Relaxed crystal structures

Ca8Zn3CoSi8O28 (P-4), relaxed in r2SCAN+U:
{"group": "P-4", "cell": {"a": 11.052, "c": 4.994}, "sites": [["Ca", "4h", 0.0815, 0.2501, 0.4963], ["Ca", "4h", 0.2497, 0.5818, 0.5017], ["Zn", "1a", 0, 0, 0], ["Zn", "2g", 0, 0.5, -0.0006], ["Co", "1c", 0.5, 0.5, 0], ["Si", "4h", 0.1089, 0.7501, 0.0656], ["Si", "4h", 0.2494, 0.3908, 0.9316], ["O", "4h", 0.0519, 0.6336, 0.2196], ["O", "4h", 0.0506, 0.8659, 0.2197], ["O", "4h", 0.1085, 0.75, 0.7457], ["O", "4h", 0.1331, 0.4483, 0.7777], ["O", "4h", 0.2489, 0.2496, 0.8163], ["O", "4h", 0.2501, 0.3924, 0.2514], ["O", "4h", 0.3655, 0.4476, 0.7761]]}

Co2SiO4 (Imma), relaxed in r2SCAN+U:
{"group": "Imma", "cell": {"a": 5.762, "b": 11.542, "c": 8.33}, "sites": [["Co", "4a", 0, 0, 0], ["Co", "4e", 0, 0.25, 0.0274], ["Co", "8g", 0.25, 0.624, 0.25], ["Si", "8h", 0, 0.1214, 0.3837], ["O", "4e", 0, 0.25, 0.2854], ["O", "4e", 0, 0.25, 0.7813], ["O", "8h", 0, 0.014, 0.2562], ["O", "16j", 0.2353, 0.1229, 0.4934]]}

Ca5Co3Si4O16 (P-1), relaxed in r2SCAN+U:
{"group": "P-1", "cell": {"a": 4.889, "b": 6.479, "c": 11.151, "alpha": 88.94, "beta": 89.1, "gamma": 89.34}, "sites": [["Ca", "1a", 0, 0, 0], ["Ca", "2i", 0.0204, 0.743, 0.7189], ["Ca", "2i", 0.4822, 0.7529, 0.2269], ["Co", "1c", 0, 0.5, 0], ["Co", "1f", 0.5, 0, 0.5], ["Co", "1h", 0.5, 0.5, 0.5], ["Si", "2i", 0.087, 0.2484, 0.5808], ["Si", "2i", 0.4199, 0.2684, 0.09], ["O", "2i", 0.2185, 0.4482, 0.6464], ["O", "2i", 0.2173, 0.0451, 0.6493], ["O", "2i", 0.246, 0.7499, 0.4241], ["O", "2i", 0.2473, 0.2499, 0.449], ["O", "2i", 0.2484, 0.73, 0.9116], ["O", "2i", 0.2701, 0.4659, 0.1544], ["O", "2i", 0.2863, 0.2682, 0.9548], ["O", "2i", 0.2977, 0.0618, 0.1583]]}
